Relaxed crystal structures

NpOCl4 (I4/m), relaxed in r2SCAN+rVV10:
{"group": "I4/m", "cell": {"a": 8.758, "c": 4.047}, "sites": [["Np", "2a", 0, 0, 0], ["O", "2b", 0, 0, 0.5], ["Cl", "8h", 0.0727, 0.2708, 0]]}

PaOCl3 (C2/m), relaxed in r2SCAN+rVV10:
{"group": "C2/m", "cell": {"a": 15.821, "b": 3.947, "c": 9.282, "beta": 118.65}, "sites": [["Pa", "4i", 0.2097, 0, 0.804], ["O", "4i", 0.2748, 0, 0.0885], ["Cl", "4i", 0.3313, 0, 0.4339], ["Cl", "4i", 0.3794, 0, 0.8536], ["Cl", "4i", 0.0371, 0, 0.7415]]}

B3O4Cl (P21), relaxed in r2SCAN+rVV10:
{"group": "P2_1", "cell": {"a": 5.13, "b": 8.808, "c": 5.266, "beta": 107.42}, "sites": [["B", "2a", 0.9665, 0.095, 0.0169], ["B", "2a", 0.8797, 0.3488, 0.1225], ["B", "2a", 0.691, 0.1426, 0.2953], ["O", "2a", 0.0973, 0.0019, 0.8891], ["O", "2a", -0.0009, 0.2488, -0.0081], ["O", "2a", 0.8073, 0.0408, 0.1672], ["O", "2a", 0.7252, 0.2945, 0.277], ["Cl", "2a", 0.4899, 0.0758, 0.4913]]}

Pa2O3Cl4 (C2/m), relaxed in r2SCAN+rVV10:
{"group": "C2/m", "cell": {"a": 23.83, "b": 3.97, "c": 9.473, "beta": 112.61}, "sites": [["Pa", "4i", 0.3205, 0, 0.857], ["Pa", "4i", 0.1362, 0, 0.777], ["O", "4i", 0.2276, 0, 0.8092], ["O", "4i", 0.358, 0, 0.1219], ["O", "4i", 0.1754, 0, 0.0428], ["Cl", "4i", 0.3809, 0, 0.4454], ["Cl", "4i", 0.1988, 0, 0.3653], ["Cl", "4i", 0.4285, 0, 0.8803], ["Cl", "4i", 0.0246, 0, 0.7264]]}

Pa3O5Cl5 (Amm2), relaxed in r2SCAN+rVV10:
{"group": "Amm2", "cell": {"a": 3.933, "b": 12.618, "c": 11.521}, "sites": [["Pa", "2b", 0.5, 0, 0.5], ["Pa", "4d", 0, 0.1576, 0.2924], ["O", "4d", 0, 0.0963, 0.4787], ["O", "4e", 0.5, 0.1092, 0.3475], ["O", "2a", 0, 0, 0.2326], ["Cl", "2b", 0.5, 0, 0.717], ["Cl", "4e", 0.5, 0.2309, 0.1346], ["Cl", "4d", 0, 0.3384, 0.3843]]}
